Relaxed structures: Ga(010) on YVO4(110) (zircon structure)

The metal film is strained to fit the substrate, and the learned potential PET-MAD placed it. DFT then relaxed the substrate's upper half and the film's two nearest planes, with the rest of the film rigid.

The strained film alone (60 Ga atoms), relaxed in r2SCAN+rVV10:
60
Lattice="3.321 5.3203 0 -14.4454 5.3203 0 0 0 31.4646" pbc="T T F"
Ga -4.84 4.288 15.991
Ga -8.694 3.492 16.093
Ga -9.315 7.399 16.063
Ga -11.204 4.997 16.332
Ga -0.427 5.439 16.273
Ga -6.963 6.182 16.329
Ga -3.072 7.363 16.269
Ga -2.386 3.617 16.823
Ga 2.066 4.335 17.589
Ga -13.667 6.117 18.02
Ga -4.434 2.525 18.199
Ga -0.142 3.235 18.229
Ga -6.681 4.2 18.207
Ga -9.072 5.412 18.24
Ga -5.019 6.465 18.195
Ga -11.271 7.173 18.157
Ga -6.975 8.296 18.227
Ga -1.989 1.381 18.276
Ga -2.537 5.684 18.37
Ga -9.504 9.027 18.372
Ga -4.184 2.817 20.671
Ga -6.589 3.689 20.671
Ga 0.033 3.881 20.671
Ga -2.371 4.753 20.671
Ga 1.846 5.817 20.671
Ga -9.298 6.009 20.671
Ga -11.703 6.881 20.671
Ga -5.081 7.073 20.671
Ga -7.485 7.946 20.671
Ga -10.194 10.265 20.671
Ga 0.482 1.753 22.096
Ga -1.923 2.625 22.096
Ga 2.294 3.689 22.096
Ga -8.85 3.881 22.096
Ga -11.254 4.753 22.096
Ga -4.632 4.945 22.096
Ga -7.037 5.817 22.096
Ga -0.415 6.009 22.096
Ga -2.819 6.881 22.096
Ga -9.746 8.137 22.096
Ga 0.634 1.029 24.453
Ga -2.075 3.349 24.453
Ga -4.48 4.221 24.453
Ga 2.142 4.413 24.453
Ga -0.262 5.285 24.453
Ga -11.407 5.477 24.453
Ga -7.189 6.541 24.453
Ga -9.594 7.413 24.453
Ga -2.972 7.605 24.453
Ga -5.376 8.478 24.453
Ga -1.627 1.221 25.878
Ga -4.032 2.093 25.878
Ga 0.186 3.157 25.878
Ga -6.741 4.413 25.878
Ga -9.146 5.285 25.878
Ga -2.524 5.477 25.878
Ga -4.928 6.349 25.878
Ga -11.855 7.605 25.878
Ga -7.638 8.669 25.878
Ga -10.042 9.542 25.878

The substrate's slab alone (48 O, 12 V and 12 Y atoms), relaxed in r2SCAN+rVV10:
72
Lattice="3.321 5.3203 0 -14.4454 5.3203 0 0 0 31.4646" pbc="T T F"
O -2.943 1.452 5.5
O -5.583 3.871 5.501
O 0.339 3.871 5.501
O -11.466 6.772 5.5
O -5.544 6.772 5.5
O -8.185 9.192 5.501
V -11.487 5.322 6.372
V -5.565 5.322 6.372
V 0.357 5.322 6.372
Y -7.224 2.661 6.578
Y -1.302 2.661 6.578
Y -9.826 7.981 6.578
O -12.914 4.96 7.323
O -6.992 4.96 7.323
O -1.069 4.96 7.323
O -10.063 5.684 7.325
O -4.141 5.684 7.325
O 1.782 5.684 7.325
O -5.649 2.24 8.087
O 0.273 2.24 8.087
O -2.879 3.082 8.085
O -8.25 7.56 8.087
O -11.402 8.402 8.085
O -5.48 8.402 8.085
Y -0.002 0 8.95
Y -8.525 5.321 8.95
Y -2.603 5.321 8.95
V -4.263 2.66 9
V 1.659 2.66 9
V -6.864 7.981 9
O -10.393 4.075 9.915
O -4.471 4.075 9.915
O 1.451 4.075 9.915
O -12.576 6.565 9.915
O -6.654 6.565 9.915
O -0.731 6.565 9.915
O -1.091 1.245 10.573
O -7.432 4.075 10.573
O -1.51 4.075 10.573
O -9.614 6.565 10.573
O -3.692 6.565 10.573
O -10.033 9.396 10.573
V -7.224 2.66 11.488
V -1.302 2.66 11.488
Y -11.487 5.32 11.537
Y -5.565 5.32 11.537
Y 0.357 5.32 11.537
V -9.825 7.98 11.488
O -2.688 2.24 12.401
O -5.84 3.082 12.403
O 0.082 3.082 12.403
O -11.211 7.56 12.401
O -5.289 7.56 12.401
O -8.441 8.402 12.403
O -9.954 4.96 13.165
O -4.032 4.96 13.165
O 1.89 4.96 13.165
O -13.027 5.684 13.157
O -7.105 5.684 13.157
O -1.183 5.684 13.157
Y -4.263 2.661 13.909
Y 1.659 2.661 13.909
Y -6.865 7.981 13.909
V -0.003 0.001 14.114
V -8.526 5.322 14.114
V -2.604 5.322 14.114
O 0.021 1.45 14.987
O -8.543 3.872 14.984
O -2.621 3.872 14.984
O -8.502 6.77 14.987
O -2.58 6.77 14.987
O -11.144 9.192 14.984

The strained film alone (60 Ga atoms), relaxed in r2SCAN+rVV10:
60
Lattice="3.321 5.3203 0 -14.4454 5.3203 0 0 0 31.4646" pbc="T T F"
Ga 0.658 1.865 16.709
Ga -6.169 2.696 16.703
Ga -1.952 3.76 16.703
Ga -8.673 3.993 16.709
Ga 2.266 4.824 16.703
Ga -4.456 5.057 16.709
Ga -11.283 5.889 16.703
Ga -0.238 6.121 16.709
Ga -7.066 6.953 16.703
Ga -9.57 8.249 16.709
Ga -1.486 1.651 18.598
Ga -4.032 2.908 18.599
Ga 0.185 3.972 18.599
Ga -6.6 4.843 18.598
Ga -13.364 5.036 18.598
Ga -2.383 5.907 18.598
Ga -9.146 6.1 18.598
Ga -4.929 7.164 18.598
Ga -11.714 8.035 18.598
Ga -7.497 9.099 18.598
Ga -1.398 1.121 21.063
Ga -4.107 3.441 21.063
Ga -6.512 4.313 21.063
Ga 0.11 4.505 21.063
Ga -2.294 5.377 21.063
Ga -13.439 5.569 21.063
Ga -9.221 6.633 21.063
Ga -11.626 7.505 21.063
Ga -5.004 7.697 21.063
Ga -7.408 8.569 21.063
Ga 0.558 2.377 22.487
Ga -1.846 3.249 22.487
Ga 2.371 4.313 22.487
Ga -8.773 4.505 22.487
Ga -11.178 5.377 22.487
Ga -4.556 5.569 22.487
Ga -6.96 6.441 22.487
Ga -0.338 6.633 22.487
Ga -2.743 7.505 22.487
Ga -9.67 8.761 22.487
Ga 0.711 1.653 24.844
Ga -6.216 2.909 24.844
Ga -8.621 3.781 24.844
Ga -1.999 3.973 24.844
Ga -4.403 4.845 24.844
Ga 2.219 5.037 24.844
Ga -0.186 5.909 24.844
Ga -11.33 6.101 24.844
Ga -7.113 7.165 24.844
Ga -9.517 8.037 24.844
Ga -1.55 1.845 26.269
Ga -3.955 2.717 26.269
Ga 0.263 3.781 26.269
Ga -6.664 5.037 26.269
Ga -9.069 5.909 26.269
Ga -2.447 6.101 26.269
Ga -4.851 6.973 26.269
Ga -11.778 8.229 26.269
Ga -7.561 9.293 26.269
Ga -9.965 10.165 26.269
